Relaxed structures from a DFT study of the reaction La* + MoF6(g) → [1 Mo in La's place, with 3 F adsorbed]* + LaF3(g) at a top La atom (originally bonded to 6 O) on bare hexagonal La2O3(0001)

They can include metastable forms and reference structures, such as a clean host or a free molecule. Learned potentials proposed many of the starting structures, and made any amorphous part.

A slab (F3La35MoO54), relaxed in r2SCAN+rVV10 with the first 45 atoms held:
93
Lattice="11.7859 0 0 -5.893 10.2069 0 0 0 30" pbc="T T F"
O 1.963 1.134 6
O 5.891 1.134 6
O 9.82 1.134 6
O -0.001 4.536 6
O 3.927 4.536 6
O 7.856 4.536 6
O -1.966 7.938 6
O 1.963 7.938 6
O 5.891 7.938 6
La -0.001 2.267 6.603
La 3.928 2.267 6.603
La 7.856 2.267 6.603
La -1.965 5.67 6.603
La 1.963 5.67 6.603
La 5.892 5.67 6.603
La -3.93 9.072 6.603
La -0.001 9.072 6.603
La 3.928 9.072 6.603
O 3.926 0 8.106
O 7.855 0 8.106
O 11.784 0 8.106
O 1.962 3.402 8.106
O 5.891 3.402 8.106
O 9.819 3.402 8.106
O -0.002 6.805 8.106
O 3.926 6.805 8.106
O 7.855 6.805 8.106
La 1.96 1.131 9.585
La 5.888 1.131 9.585
La 9.817 1.131 9.585
La -0.005 4.533 9.585
La 3.924 4.533 9.585
La 7.853 4.533 9.585
La -1.969 7.936 9.585
La 1.96 7.936 9.585
La 5.888 7.936 9.585
O -0.004 2.265 10.241
O 3.924 2.265 10.241
O 7.853 2.265 10.241
O -1.968 5.668 10.241
O 1.96 5.668 10.241
O 5.889 5.668 10.241
O -3.933 9.07 10.241
O -0.004 9.07 10.241
O 3.924 9.07 10.241
O 9.85 1.149 12.023
O -0.013 4.521 11.973
O 7.882 4.551 11.97
O -1.982 7.934 11.974
O 5.919 7.955 12.022
O 5.838 1.132 12.095
O 3.901 4.49 12.093
O 1.946 7.929 12.095
O 1.953 1.128 12.156
La -0.014 2.302 12.702
La 7.86 2.299 12.651
La -1.957 5.674 12.697
La 1.925 5.667 12.718
La 5.919 5.657 12.651
La -3.906 9.043 12.702
La -0.023 9.041 12.718
La 3.932 9.074 12.72
La 3.913 2.26 12.75
O 7.877 0.396 14.179
O 1.66 3.708 14.178
O 4.278 6.623 14.177
O -1.857 9.789 14.179
O 6.232 3.597 14.252
O -0.425 6.55 14.281
O 5.577 10.02 14.264
O -1.956 3.42 14.354
O -3.908 6.809 14.356
O 4.008 2.314 15.245
La 6.025 1.135 15.63
La 9.765 1.186 15.633
La 3.994 4.65 15.63
La 5.91 7.865 15.634
La 0.114 4.454 15.743
La -1.983 8.081 15.745
La 7.796 4.501 15.755
La 2.112 1.219 16.053
O 2.015 6.269 16.067
O 0.544 8.816 16.055
O -0.032 2.167 16.238
O -4.033 9.094 16.247
O 3.54 8.849 16.342
O 7.827 2.277 16.479
O 5.885 5.639 16.477
F -1.95 5.68 16.669
Mo 1.997 7.959 16.685
F 4.249 0.139 17.012
F 2.245 3.606 17.013
O 1.821 7.867 18.37

A slab (F3La35MoO54), relaxed in r2SCAN+rVV10 with the first 45 atoms held:
93
Lattice="11.7859 0 0 -5.893 10.2069 0 0 0 30" pbc="T T F"
O 1.963 1.134 6
O 5.891 1.134 6
O 9.82 1.134 6
O -0.001 4.536 6
O 3.927 4.536 6
O 7.856 4.536 6
O -1.966 7.938 6
O 1.963 7.938 6
O 5.891 7.938 6
La -0.001 2.267 6.603
La 3.928 2.267 6.603
La 7.856 2.267 6.603
La -1.965 5.67 6.603
La 1.963 5.67 6.603
La 5.892 5.67 6.603
La -3.93 9.072 6.603
La -0.001 9.072 6.603
La 3.928 9.072 6.603
O 3.926 0 8.106
O 7.855 0 8.106
O 11.784 0 8.106
O 1.962 3.402 8.106
O 5.891 3.402 8.106
O 9.819 3.402 8.106
O -0.002 6.805 8.106
O 3.926 6.805 8.106
O 7.855 6.805 8.106
La 1.96 1.131 9.585
La 5.888 1.131 9.585
La 9.817 1.131 9.585
La -0.005 4.533 9.585
La 3.924 4.533 9.585
La 7.853 4.533 9.585
La -1.969 7.936 9.585
La 1.96 7.936 9.585
La 5.888 7.936 9.585
O -0.004 2.265 10.241
O 3.924 2.265 10.241
O 7.853 2.265 10.241
O -1.968 5.668 10.241
O 1.96 5.668 10.241
O 5.889 5.668 10.241
O -3.933 9.07 10.241
O -0.004 9.07 10.241
O 3.924 9.07 10.241
O 1.953 7.932 11.858
O -0.015 4.533 12.006
O 7.885 4.552 11.989
O -1.975 7.927 12.006
O 5.841 1.129 12.082
O 9.845 1.141 12.057
O 3.898 4.493 12.085
O 5.911 7.955 12.058
O 1.946 1.123 12.267
La -0.038 2.325 12.731
La 7.848 2.305 12.677
La 5.921 5.643 12.678
La -1.971 5.666 12.731
La 1.955 5.7 12.695
La -3.897 9.011 12.732
La 0.022 9.049 12.696
La 3.896 9.054 12.701
La 3.941 2.274 12.77
O 7.779 0.448 14.289
O 9.791 3.382 14.349
O 6.198 3.577 14.257
O 1.666 3.865 14.278
O 4.28 6.513 14.289
O 7.824 6.785 14.348
O 1.888 7.894 14.285
O -1.713 9.718 14.275
O 5.432 9.944 14.353
O -0.573 6.475 14.518
O 3.964 2.289 15.245
La 5.979 1.125 15.725
La 9.727 1.183 15.67
La 3.962 4.615 15.725
La 5.888 7.83 15.669
La 0.083 4.469 15.832
La 7.77 4.486 15.796
La -1.98 8.045 15.831
Mo 1.974 7.944 16.012
La 2.093 1.208 16.116
O -0.055 2.157 16.233
O -4.052 9.08 16.228
O 3.475 8.81 16.492
O 7.795 2.293 16.551
O 5.883 5.604 16.552
O 1.985 6.246 16.56
O 0.509 8.803 16.559
F -2.036 5.63 16.814
F 4.159 0.193 17.118
F 2.248 3.505 17.119
